Relaxed structures: Sc2CoAl4Ge2

Biaxial strain was applied to Sc2CoAl4Ge2 in the (100) plane. Positive strain is tensile. Indices refer to the conventional cell of the ordered crystal (I4/mmm). The atoms and the rest of the lattice relaxed, so that the only stress is the imposed one.

Sc2CoAl4Ge2 (I4/mmm), relaxed in PBEsol:
{"group": "I4/mmm", "cell": {"a": 3.99, "c": 18.736}, "sites": [["Al", "8g", 0, 0.5, 0.0688], ["Co", "2a", 0, 0, 0], ["Ge", "4e", 0, 0, 0.3299], ["Sc", "4e", 0, 0, 0.1845]]}

Sc2CoAl4Ge2 (I4/mmm), relaxed in HSE06:
{"group": "I4/mmm", "cell": {"a": 3.999, "c": 18.824}, "sites": [["Al", "8g", 0, 0.5, 0.0679], ["Co", "2a", 0, 0, 0], ["Ge", "4e", 0, 0, 0.3309], ["Sc", "4e", 0, 0, 0.1847]]}

Sc2CoAl4Ge2 (I4/mmm), -1.2% biaxial strain in the (100) plane, relaxed in r2SCAN:
{"group": "Immm", "cell": {"a": 3.965, "b": 4.036, "c": 18.546}, "sites": [["Al", "4j", 0, 0.5, 0.0686], ["Al", "4j", 0, 0.5, 0.4312], ["Co", "2a", 0, 0, 0], ["Ge", "4i", 0, 0, 0.3307], ["Sc", "4i", 0, 0, 0.1842]]}

Sc2CoAl4Ge2 (I4/mmm), -1.2% biaxial strain in the (100) plane, relaxed in PBEsol:
{"group": "Immm", "cell": {"a": 3.943, "b": 4.015, "c": 18.511}, "sites": [["Al", "4j", 0, 0.5, 0.069], ["Al", "4j", 0, 0.5, 0.4307], ["Co", "2a", 0, 0, 0], ["Ge", "4i", 0, 0, 0.3298], ["Sc", "4i", 0, 0, 0.1845]]}

Sc2CoAl4Ge2 (I4/mmm), -1.2% biaxial strain in the (100) plane, relaxed in HSE06:
{"group": "Immm", "cell": {"a": 3.952, "b": 4.023, "c": 18.598}, "sites": [["Al", "4j", 0, 0.5, 0.0682], ["Al", "4j", 0, 0.5, 0.4316], ["Co", "2a", 0, 0, 0], ["Ge", "4i", 0, 0, 0.3308], ["Sc", "4i", 0, 0, 0.1847]]}

Sc2CoAl4Ge2 (I4/mmm), -2.4% biaxial strain in the (100) plane, relaxed in r2SCAN:
{"group": "Immm", "cell": {"a": 3.917, "b": 4.059, "c": 18.321}, "sites": [["Al", "4j", 0, 0.5, 0.0688], ["Al", "4j", 0, 0.5, 0.4307], ["Co", "2a", 0, 0, 0], ["Ge", "4i", 0, 0, 0.3306], ["Sc", "4i", 0, 0, 0.1843]]}

Sc2CoAl4Ge2 (I4/mmm), -2.4% biaxial strain in the (100) plane, relaxed in PBEsol:
{"group": "Immm", "cell": {"a": 3.895, "b": 4.04, "c": 18.286}, "sites": [["Al", "4j", 0, 0.5, 0.0692], ["Al", "4j", 0, 0.5, 0.4302], ["Co", "2a", 0, 0, 0], ["Ge", "4i", 0, 0, 0.3297], ["Sc", "4i", 0, 0, 0.1845]]}

Sc2CoAl4Ge2 (I4/mmm), -2.4% biaxial strain in the (100) plane, relaxed in HSE06:
{"group": "Immm", "cell": {"a": 3.904, "b": 4.047, "c": 18.372}, "sites": [["Al", "4j", 0, 0.5, 0.0684], ["Al", "4j", 0, 0.5, 0.4311], ["Co", "2a", 0, 0, 0], ["Ge", "4i", 0, 0, 0.3306], ["Sc", "4i", 0, 0, 0.1847]]}

Sc2CoAl4Ge2 (I4/mmm), -3.6% biaxial strain in the (100) plane, relaxed in r2SCAN:
{"group": "Immm", "cell": {"a": 3.869, "b": 4.083, "c": 18.095}, "sites": [["Al", "4j", 0, 0.5, 0.069], ["Al", "4j", 0, 0.5, 0.4303], ["Co", "2a", 0, 0, 0], ["Ge", "4i", 0, 0, 0.3306], ["Sc", "4i", 0, 0, 0.1844]]}

Sc2CoAl4Ge2 (I4/mmm), -3.6% biaxial strain in the (100) plane, relaxed in PBEsol:
{"group": "Immm", "cell": {"a": 3.847, "b": 4.065, "c": 18.061}, "sites": [["Al", "4j", 0, 0.5, 0.0693], ["Al", "4j", 0, 0.5, 0.4296], ["Co", "2a", 0, 0, 0], ["Ge", "4i", 0, 0, 0.3296], ["Sc", "4i", 0, 0, 0.1845]]}

Sc2CoAl4Ge2 (I4/mmm), -3.6% biaxial strain in the (100) plane, relaxed in HSE06:
{"group": "Immm", "cell": {"a": 3.856, "b": 4.071, "c": 18.146}, "sites": [["Al", "4j", 0, 0.5, 0.0686], ["Al", "4j", 0, 0.5, 0.4306], ["Co", "2a", 0, 0, 0], ["Ge", "4i", 0, 0, 0.3306], ["Sc", "4i", 0, 0, 0.1847]]}

Sc2CoAl4Ge2 (I4/mmm), -3.6% biaxial strain in the (100) plane, other dimensions held, relaxed in r2SCAN:
{"group": "Immm", "cell": {"a": 3.869, "b": 4.013, "c": 18.095}, "sites": [["Al", "4j", 0, 0.5, 0.0691], ["Al", "4j", 0, 0.5, 0.4303], ["Co", "2a", 0, 0, 0], ["Ge", "4i", 0, 0, 0.3305], ["Sc", "4i", 0, 0, 0.1846]]}

Sc2CoAl4Ge2 (I4/mmm), -3.6% biaxial strain in the (100) plane, other dimensions held, relaxed in PBEsol:
{"group": "Immm", "cell": {"a": 3.847, "b": 3.99, "c": 18.061}, "sites": [["Al", "4j", 0, 0.5, 0.0695], ["Al", "4j", 0, 0.5, 0.4297], ["Co", "2a", 0, 0, 0], ["Ge", "4i", 0, 0, 0.3296], ["Sc", "4i", 0, 0, 0.1848]]}

Sc2CoAl4Ge2 (I4/mmm), -3.6% biaxial strain in the (100) plane, other dimensions held, relaxed in HSE06:
{"group": "Immm", "cell": {"a": 3.856, "b": 3.999, "c": 18.146}, "sites": [["Al", "4j", 0, 0.5, 0.0687], ["Al", "4j", 0, 0.5, 0.4307], ["Co", "2a", 0, 0, 0], ["Ge", "4i", 0, 0, 0.3306], ["Sc", "4i", 0, 0, 0.185]]}
